Relaxed structures: P63/mmc Al5C3N(0001) on P-3m1 SrZn2As2(0001)

7 cells of Al5C3N(0001) on 4 of SrZn2As2(0001), with [1-540] along [11-20]; the film is strained by −4.4% and −4.4% in the plane and +1.9% along its normal. The learned potential PET-MAD placed the film on the substrate, for up to three pairs of terminations. DFT then relaxed up to 6 Å on each side of the interface, with the rest of the substrate held and the rest of the film rigid, and the same atoms of each slab alone.

The interface (70 Al, 32 As, 42 C, 14 N, 16 Sr and 32 Zn atoms), relaxed in r2SCAN+rVV10:
206
Lattice="8.4045 0 0 -4.2022 7.2785 0 0 0 61.44" pbc="T T F"
Zn 2.1 1.214 6.586
Zn 6.303 1.214 6.586
Zn -0.001 4.853 6.586
Zn 4.202 4.853 6.586
As -0.003 2.425 6.934
As 4.199 2.425 6.934
As -2.104 6.065 6.934
As 2.098 6.065 6.934
Sr 0 0.004 9.04
Sr 4.203 0.004 9.04
Sr -2.101 3.643 9.04
Sr 2.101 3.643 9.04
As 2.101 1.213 11.01
As 6.303 1.213 11.01
As 0 4.852 11.01
As 4.202 4.852 11.01
Zn 0 2.426 11.731
Zn 4.202 2.426 11.731
Zn -2.101 6.065 11.731
Zn 2.101 6.065 11.731
Zn 2.101 1.213 13.599
Zn 6.303 1.213 13.599
Zn 0 4.852 13.599
Zn 4.202 4.852 13.599
As 0 2.426 14.319
As 4.202 2.426 14.319
As -2.101 6.065 14.319
As 2.101 6.065 14.319
Sr 0 0 16.288
Sr 4.202 0 16.288
Sr -2.101 3.639 16.288
Sr 2.101 3.639 16.288
As 2.101 1.213 18.257
As 6.303 1.213 18.257
As 0 4.852 18.257
As 4.202 4.852 18.257
Zn 0 2.426 18.977
Zn 4.202 2.426 18.977
Zn -2.101 6.065 18.977
Zn 2.101 6.065 18.977
Zn 2.101 1.213 20.846
Zn 6.303 1.213 20.846
Zn 0 4.852 20.846
Zn 4.202 4.852 20.846
As 0 2.426 21.566
As 4.202 2.426 21.566
As -2.101 6.065 21.566
As 2.101 6.065 21.566
Sr 0 0 23.535
Sr 4.202 0 23.535
Sr -2.101 3.639 23.535
Sr 2.101 3.639 23.535
As 2.101 1.213 25.504
As 6.303 1.213 25.504
As 0 4.852 25.504
As 4.202 4.852 25.504
Zn 0 2.426 26.224
Zn 4.202 2.426 26.224
Zn -2.101 6.065 26.224
Zn 2.101 6.065 26.224
Zn 2.101 1.213 28.093
Zn 6.303 1.213 28.093
Zn 0 4.852 28.093
Zn 4.202 4.852 28.093
As 0.016 2.424 28.794
As 4.205 2.423 28.831
As -2.105 6.052 28.794
As 2.097 6.075 28.794
Sr -4.202 7.277 30.748
Sr -2.028 3.618 30.767
Sr 2.079 3.713 30.768
Sr -0.055 7.222 30.772
As 6.251 1.072 32.731
As 2.002 1.334 32.736
As 4.345 4.877 32.734
As -0.016 4.846 32.921
Zn 4.205 2.429 33.048
Zn -0.216 2.365 33.547
Zn 2.249 5.899 33.546
Zn -2.047 6.281 33.548
Al 6.551 0.462 35.49
Al 1.327 1.364 35.49
Al 4.718 5.437 35.49
C -0.527 1.781 35.807
Al -1.216 3.563 35.76
Al 1.717 4.439 35.766
C 2.913 5.926 35.81
Al -0.51 6.539 35.762
C -2.397 6.833 35.808
Al 4.199 2.42 35.855
C 4.806 0.695 36.117
C 2.402 2.757 36.117
C 5.389 3.808 36.115
C -0.004 4.846 36.27
Al -0.563 1.75 37.845
Al 2.961 5.91 37.845
Al -2.405 6.881 37.845
Al 4.808 0.686 38.004
Al 2.394 2.761 38.004
Al 5.397 3.814 38.002
Al -0.003 4.846 38.1
C 6.626 0.347 38.911
C 1.191 1.356 38.911
C 4.783 5.559 38.911
C 4.2 2.421 39.005
C -1.205 3.439 38.999
C 1.817 4.509 38.999
C -0.62 6.592 38.999
Al 4.2 7.273 39.942
Al 2.989 1.018 39.974
Al 6.02 2.074 39.974
Al 0.583 3.079 39.98
Al 3.59 4.17 39.974
Al -1.827 5.224 39.98
Al 1.236 6.238 39.98
C 2.999 1.034 41.888
C 6 2.074 41.888
C 0.598 3.114 41.888
C 3.599 4.154 41.888
C -1.804 5.194 41.888
C 1.198 6.233 41.888
C 4.199 7.273 41.888
Al 6.6 0.341 42.21
Al 1.198 1.381 42.21
Al 4.199 2.421 42.21
Al -1.204 3.461 42.21
Al 1.798 4.5 42.21
Al 4.8 5.54 42.21
Al -0.603 6.58 42.21
N 6.604 0.34 44.256
Al 3.002 1.033 44.253
N 1.201 1.379 44.256
Al 6.003 2.073 44.253
N 4.203 2.419 44.256
Al 0.6 3.112 44.253
N -1.2 3.459 44.256
Al 3.602 4.152 44.253
N 1.801 4.499 44.256
Al -1.801 5.192 44.253
N 4.803 5.539 44.256
Al 1.201 6.232 44.253
N -0.6 6.578 44.256
Al 4.202 7.272 44.253
Al 6.604 0.339 46.3
Al 1.201 1.379 46.3
Al 4.202 2.418 46.3
Al -1.201 3.458 46.3
Al 1.801 4.498 46.3
Al 4.803 5.538 46.3
Al -0.6 6.577 46.3
C 3.002 1.032 46.626
C 6.003 2.071 46.626
C 0.6 3.111 46.626
C 3.602 4.151 46.626
C -1.801 5.191 46.626
C 1.201 6.231 46.626
C 4.202 7.27 46.626
Al 3.005 1.031 48.539
Al 6.006 2.071 48.539
Al 0.603 3.111 48.539
Al 3.605 4.151 48.539
Al -1.798 5.19 48.539
Al 1.204 6.23 48.539
Al 4.205 7.27 48.539
C 6.606 0.338 49.544
C 1.204 1.378 49.544
C 4.205 2.418 49.544
C -1.198 3.457 49.544
C 1.804 4.497 49.544
C 4.805 5.537 49.544
C -0.597 6.577 49.544
Al 4.805 0.685 50.548
Al -0.597 1.724 50.548
Al 2.404 2.764 50.548
Al 5.406 3.804 50.548
Al 0.003 4.844 50.548
Al 3.004 5.883 50.548
Al -2.398 6.923 50.548
C 4.805 0.682 52.452
C -0.598 1.721 52.452
C 2.403 2.761 52.452
C 5.405 3.801 52.452
C 0.002 4.841 52.452
C 3.004 5.881 52.452
C -2.399 6.92 52.452
Al 6.605 0.335 52.804
Al 1.203 1.375 52.804
Al 4.204 2.415 52.804
Al -1.199 3.454 52.804
Al 1.803 4.494 52.804
Al 4.804 5.534 52.804
Al -0.598 6.574 52.804
Al 4.804 0.682 54.746
Al -0.599 1.722 54.746
Al 2.403 2.761 54.746
Al 5.404 3.801 54.746
Al 0.001 4.841 54.746
Al 3.003 5.881 54.746
Al -2.4 6.92 54.746
N 6.605 0.335 54.884
N 1.202 1.375 54.884
N 4.204 2.415 54.884
N -1.199 3.455 54.884
N 1.803 4.494 54.884
N 4.804 5.534 54.884
N -0.599 6.574 54.884

The strained slab of P63/mmc Al5C3N(0001) alone (70 Al, 42 C and 14 N atoms), relaxed in r2SCAN+rVV10:
126
Lattice="8.4045 0 0 -4.2022 7.2785 0 0 0 33.6" pbc="T T F"
Al 6.6 0.343 7.234
Al 1.197 1.383 7.234
Al 4.199 2.423 7.234
Al -1.204 3.463 7.234
Al 1.797 4.503 7.234
Al 4.799 5.542 7.234
Al -0.604 6.582 7.234
C 4.799 0.69 7.528
C -0.604 1.73 7.528
C 2.398 2.769 7.528
C 5.399 3.809 7.528
C -0.004 4.849 7.528
C 2.998 5.889 7.528
C -2.405 6.929 7.528
Al 4.799 0.691 9.454
Al -0.604 1.73 9.454
Al 2.398 2.77 9.454
Al 5.399 3.81 9.454
Al -0.003 4.85 9.454
Al 2.998 5.89 9.454
Al -2.405 6.929 9.454
C 6.6 0.344 10.466
C 1.197 1.384 10.466
C 4.199 2.424 10.466
C -1.204 3.464 10.466
C 1.798 4.503 10.466
C 4.799 5.543 10.466
C -0.604 6.583 10.466
Al 2.998 1.038 11.473
Al 6 2.078 11.473
Al 0.597 3.117 11.473
Al 3.599 4.157 11.473
Al -1.804 5.197 11.473
Al 1.197 6.237 11.473
Al 4.199 7.276 11.473
C 2.998 1.039 13.389
C 5.999 2.079 13.389
C 0.596 3.118 13.389
C 3.598 4.158 13.389
C -1.805 5.198 13.389
C 1.197 6.238 13.389
C 4.198 7.277 13.389
Al 6.599 0.346 13.711
Al 1.196 1.385 13.711
Al 4.198 2.425 13.711
Al -1.205 3.465 13.711
Al 1.797 4.505 13.711
Al 4.798 5.545 13.711
Al -0.605 6.584 13.711
N 6.603 0.344 15.757
Al 3 1.037 15.754
N 1.2 1.384 15.757
Al 6.002 2.077 15.754
N 4.202 2.424 15.757
Al 0.599 3.117 15.754
N -1.201 3.463 15.757
Al 3.601 4.157 15.754
N 1.8 4.503 15.757
Al -1.802 5.196 15.754
N 4.802 5.543 15.757
Al 1.199 6.236 15.754
N -0.601 6.583 15.757
Al 4.201 7.276 15.754
Al 6.602 0.343 17.801
Al 1.199 1.383 17.801
Al 4.201 2.423 17.801
Al -1.202 3.463 17.801
Al 1.8 4.502 17.801
Al 4.801 5.542 17.801
Al -0.601 6.582 17.801
C 3 1.036 18.127
C 6.002 2.076 18.127
C 0.599 3.116 18.127
C 3.601 4.155 18.127
C -1.802 5.195 18.127
C 1.199 6.235 18.127
C 4.201 7.275 18.127
Al 3.003 1.036 20.04
Al 6.005 2.075 20.04
Al 0.602 3.115 20.04
Al 3.604 4.155 20.04
Al -1.799 5.195 20.04
Al 1.202 6.235 20.04
Al -4.201 7.274 20.04
C 6.605 0.342 21.045
C 1.202 1.382 21.045
C 4.204 2.422 21.045
C -1.199 3.462 21.045
C 1.803 4.502 21.045
C 4.804 5.541 21.045
C -0.599 6.581 21.045
Al 4.804 0.689 22.049
Al -0.599 1.729 22.049
Al 2.403 2.769 22.049
Al 5.404 3.808 22.049
Al 0.002 4.848 22.049
Al 3.003 5.888 22.049
Al -2.4 6.928 22.049
C 4.803 0.686 23.953
C -0.599 1.726 23.953
C 2.402 2.766 23.953
C 5.404 3.805 23.953
C 0.001 4.845 23.953
C 3.003 5.885 23.953
C -2.4 6.925 23.953
Al 6.604 0.339 24.305
Al 1.201 1.379 24.305
Al 4.203 2.419 24.305
Al -1.2 3.459 24.305
Al 1.802 4.499 24.305
Al 4.803 5.538 24.305
Al -0.6 6.578 24.305
Al 4.803 0.686 26.247
Al -0.6 1.726 26.247
Al 2.401 2.766 26.247
Al 5.403 3.806 26.247
Al 0 4.845 26.247
Al 3.002 5.885 26.247
Al -2.401 6.925 26.247
N 6.604 0.34 26.385
N 1.201 1.379 26.385
N 4.203 2.419 26.385
N -1.2 3.459 26.385
N 1.801 4.499 26.385
N 4.803 5.539 26.385
N -0.6 6.578 26.385

The interface (70 Al, 32 As, 42 C, 14 N, 16 Sr and 32 Zn atoms), relaxed in r2SCAN+rVV10:
206
Lattice="8.4045 0 0 -4.2022 7.2785 0 0 0 64" pbc="T T F"
Zn 2.1 1.214 7.63
Zn 6.303 1.214 7.63
Zn -0.001 4.853 7.63
Zn 4.202 4.853 7.63
As -0.003 2.425 7.977
As 4.199 2.425 7.977
As -2.104 6.065 7.977
As 2.098 6.065 7.977
Sr 0 0.004 10.084
Sr 4.203 0.004 10.084
Sr -2.101 3.643 10.084
Sr 2.101 3.643 10.084
As 2.101 1.213 12.054
As 6.303 1.213 12.054
As 0 4.852 12.054
As 4.202 4.852 12.054
Zn 0 2.426 12.774
Zn 4.202 2.426 12.774
Zn -2.101 6.065 12.774
Zn 2.101 6.065 12.774
Zn 2.101 1.213 14.643
Zn 6.303 1.213 14.643
Zn 0 4.852 14.643
Zn 4.202 4.852 14.643
As 0 2.426 15.363
As 4.202 2.426 15.363
As -2.101 6.065 15.363
As 2.101 6.065 15.363
Sr 0 0 17.332
Sr 4.202 0 17.332
Sr -2.101 3.639 17.332
Sr 2.101 3.639 17.332
As 2.101 1.213 19.301
As 6.303 1.213 19.301
As 0 4.852 19.301
As 4.202 4.852 19.301
Zn 0 2.426 20.021
Zn 4.202 2.426 20.021
Zn -2.101 6.065 20.021
Zn 2.101 6.065 20.021
Zn 2.101 1.213 21.89
Zn 6.303 1.213 21.89
Zn 0 4.852 21.89
Zn 4.202 4.852 21.89
As 0 2.426 22.61
As 4.202 2.426 22.61
As -2.101 6.065 22.61
As 2.101 6.065 22.61
Sr 0 0 24.579
Sr 4.202 0 24.579
Sr -2.101 3.639 24.579
Sr 2.101 3.639 24.579
As 2.101 1.213 26.548
As 6.303 1.213 26.548
As 0 4.852 26.548
As 4.202 4.852 26.548
Zn 0 2.426 27.268
Zn 4.202 2.426 27.268
Zn -2.101 6.065 27.268
Zn 2.101 6.065 27.268
Zn 2.101 1.213 29.137
Zn 6.303 1.213 29.137
Zn 0 4.852 29.137
Zn 4.202 4.852 29.137
As 2.104 6.064 29.839
As 0.009 2.423 29.855
As 4.2 2.418 29.855
As -2.1 6.07 29.855
Sr 6.301 3.639 31.798
Sr 2.108 3.672 31.828
Sr 0.024 7.252 31.834
Sr 4.167 7.273 31.83
As 6.274 1.174 33.845
As 0.042 4.852 33.845
As 4.167 4.899 33.829
As 2.096 1.218 34.028
Zn -0.089 2.447 34.239
Zn 4.258 2.493 34.235
Zn -2.083 5.985 34.235
Zn 2.1 6.063 34.763
Al 2.098 1.209 36.664
N 2.098 6.061 36.902
N 3.872 0.874 37.162
N 6.918 1.907 37.219
N 1.501 2.912 37.162
N 4.495 3.965 37.216
N -0.916 5.034 37.219
N -3.281 7.118 37.161
Al 7.51 0.166 37.331
Al 2.691 4.322 37.331
Al 0.296 6.417 37.33
Al 5.111 2.238 37.35
Al -0.299 3.304 37.352
Al -2.719 5.364 37.352
Al 3.81 0.892 39.209
Al 1.517 2.851 39.209
Al -3.235 7.163 39.209
Al 6.904 1.906 39.265
Al 4.501 3.976 39.265
Al -0.909 5.023 39.265
Al 2.098 6.061 39.403
C 7.527 0.158 39.564
C 5.09 2.229 39.599
C -0.282 3.29 39.599
C 2.676 4.312 39.564
C -2.717 5.385 39.599
C 0.294 6.436 39.565
C 2.098 1.209 39.785
Al 7.531 0.178 41.514
Al 5.09 2.236 41.516
Al -0.288 3.287 41.516
Al 2.691 4.299 41.514
Al -2.711 5.383 41.516
Al 0.275 6.43 41.514
Al 2.098 1.209 41.609
C 3.899 0.863 42.539
C 6.901 1.903 42.539
C 1.498 2.942 42.539
C 4.5 3.982 42.539
C -0.903 5.022 42.539
C 2.098 6.062 42.539
C -3.305 7.101 42.539
Al 5.7 0.516 43.542
Al 0.297 1.556 43.542
Al 3.299 2.595 43.542
Al 6.301 3.635 43.542
Al 0.898 4.675 43.542
Al 3.899 5.715 43.542
Al -1.504 6.755 43.542
C 5.697 0.514 45.456
C 0.294 1.554 45.456
C 3.296 2.594 45.456
C 6.297 3.634 45.456
C 0.894 4.673 45.456
C 3.896 5.713 45.456
C -1.507 6.753 45.456
Al 3.896 0.861 45.779
Al 6.898 1.901 45.779
Al 1.495 2.941 45.779
Al 4.496 3.98 45.779
Al -0.906 5.02 45.779
Al 2.095 6.06 45.779
Al -3.308 7.1 45.779
Al 5.696 0.511 47.822
N 3.895 0.858 47.825
Al 0.293 1.551 47.822
N 6.896 1.898 47.825
Al 3.295 2.591 47.822
N 1.493 2.938 47.825
Al 6.296 3.631 47.822
N 4.495 3.978 47.825
Al 0.893 4.671 47.822
N -0.908 5.018 47.825
Al 3.895 5.71 47.822
N 2.094 6.057 47.825
Al -1.508 6.75 47.822
N -3.309 7.097 47.825
Al 3.894 0.859 49.871
Al 6.895 1.899 49.871
Al 1.492 2.938 49.871
Al 4.494 3.978 49.871
Al -0.909 5.018 49.871
Al 2.093 6.058 49.871
Al -3.31 7.098 49.871
C 5.694 0.512 50.196
C 0.291 1.552 50.196
C 3.293 2.591 50.196
C 6.294 3.631 50.196
C 0.892 4.671 50.196
C 3.893 5.711 50.196
C -1.51 6.75 50.196
Al 5.697 0.511 52.105
Al 0.294 1.55 52.105
Al 3.296 2.59 52.105
Al 6.298 3.63 52.105
Al 0.895 4.67 52.105
Al 3.896 5.71 52.105
Al -1.507 6.749 52.105
C 3.896 0.858 53.097
C 6.898 1.898 53.097
C 1.495 2.938 53.097
C 4.497 3.978 53.097
C -0.906 5.017 53.097
C 2.095 6.057 53.097
C -3.308 7.097 53.097
Al 7.499 0.167 54.124
Al 2.096 1.207 54.124
Al 5.097 2.246 54.124
Al -0.305 3.286 54.124
Al 2.696 4.326 54.124
Al -2.707 5.366 54.124
Al 0.295 6.405 54.124
C 7.496 0.161 56.052
C 2.093 1.2 56.052
C 5.094 2.24 56.052
C -0.308 3.28 56.052
C 2.693 4.32 56.052
C -2.71 5.36 56.052
C 0.292 6.399 56.052
Al 3.894 0.854 56.372
Al 6.895 1.894 56.372
Al 1.492 2.933 56.372
Al 4.494 3.973 56.372
Al -0.909 5.013 56.372
Al 2.093 6.053 56.372
Al -3.31 7.093 56.372

The strained slab of P63/mmc Al5C3N(0001) alone (70 Al, 42 C and 14 N atoms), relaxed in r2SCAN+rVV10:
126
Lattice="8.4045 0 0 -4.2022 7.2785 0 0 0 33.6" pbc="T T F"
N 3.898 0.864 7.205
N 6.9 1.904 7.205
N 1.497 2.943 7.205
N 4.499 3.983 7.205
N -0.904 5.023 7.205
N 2.097 6.063 7.205
N -3.306 7.103 7.205
Al 7.5 0.171 7.339
Al 2.097 1.21 7.34
Al 5.099 2.25 7.339
Al -0.304 3.29 7.34
Al 2.698 4.33 7.339
Al -2.705 5.37 7.34
Al 0.297 6.41 7.339
Al 3.899 0.864 9.285
Al 6.901 1.904 9.284
Al 1.498 2.944 9.285
Al 4.499 3.983 9.285
Al -0.903 5.023 9.285
Al 2.098 6.063 9.284
Al -3.305 7.103 9.285
C 7.501 0.171 9.633
C 2.098 1.211 9.633
C 5.1 2.25 9.633
C -0.303 3.29 9.633
C 2.698 4.33 9.633
C -2.705 5.37 9.633
C 0.297 6.409 9.633
Al 7.502 0.172 11.544
Al 2.099 1.212 11.544
Al 5.1 2.251 11.544
Al -0.303 3.291 11.544
Al 2.699 4.331 11.544
Al -2.704 5.371 11.544
Al 0.298 6.41 11.544
C 3.9 0.865 12.553
C 6.902 1.905 12.553
C 1.499 2.945 12.553
C 4.5 3.984 12.553
C -0.903 5.024 12.553
C 2.099 6.064 12.553
C -3.304 7.104 12.553
Al 5.701 0.518 13.557
Al 0.298 1.558 13.557
Al 3.3 2.598 13.557
Al 6.301 3.638 13.557
Al 0.898 4.677 13.557
Al 3.9 5.717 13.557
Al -1.503 6.757 13.557
C 5.697 0.517 15.47
C 0.295 1.556 15.47
C 3.296 2.596 15.47
C 6.298 3.636 15.47
C 0.895 4.676 15.47
C 3.897 5.716 15.47
C -1.506 6.755 15.47
Al 3.897 0.863 15.793
Al 6.898 1.903 15.793
Al 1.496 2.943 15.793
Al 4.497 3.983 15.793
Al -0.906 5.023 15.793
Al 2.096 6.062 15.793
Al -3.307 7.102 15.793
Al 5.697 0.514 17.836
N 3.895 0.861 17.839
Al 0.294 1.554 17.836
N 6.897 1.9 17.839
Al 3.295 2.593 17.836
N 1.494 2.94 17.839
Al 6.297 3.633 17.836
N 4.496 3.98 17.839
Al 0.894 4.673 17.836
N -0.907 5.02 17.839
Al 3.896 5.713 17.836
N 2.094 6.06 17.839
Al -1.507 6.752 17.836
N -3.308 7.099 17.839
Al 3.894 0.861 19.885
Al 6.896 1.901 19.885
Al 1.493 2.941 19.885
Al 4.495 3.98 19.885
Al -0.908 5.02 19.885
Al 2.093 6.06 19.885
Al -3.309 7.1 19.885
C 5.695 0.514 20.21
C 0.292 1.554 20.21
C 3.294 2.594 20.21
C 6.295 3.634 20.21
C 0.892 4.673 20.21
C 3.894 5.713 20.21
C -1.509 6.753 20.21
Al 5.698 0.513 22.119
Al 0.295 1.553 22.119
Al 3.297 2.592 22.119
Al 6.298 3.632 22.119
Al 0.895 4.672 22.119
Al 3.897 5.712 22.119
Al -1.506 6.752 22.119
C 3.897 0.86 23.112
C 6.899 1.9 23.112
C 1.496 2.94 23.112
C 4.497 3.98 23.112
C -0.906 5.019 23.112
C 2.096 6.059 23.112
C -3.307 7.099 23.112
Al 7.499 0.169 24.138
Al 2.096 1.209 24.138
Al 5.098 2.249 24.138
Al -0.305 3.288 24.138
Al 2.697 4.328 24.138
Al -2.706 5.368 24.138
Al 0.296 6.408 24.138
C 7.496 0.163 26.066
C 2.094 1.203 26.066
C 5.095 2.243 26.066
C -0.308 3.282 26.066
C 2.694 4.322 26.066
C -2.709 5.362 26.066
C 0.293 6.402 26.066
Al 3.894 0.856 26.386
Al 6.896 1.896 26.386
Al 1.493 2.936 26.386
Al 4.495 3.975 26.386
Al -0.908 5.015 26.386
Al 2.093 6.055 26.386
Al -3.309 7.095 26.386
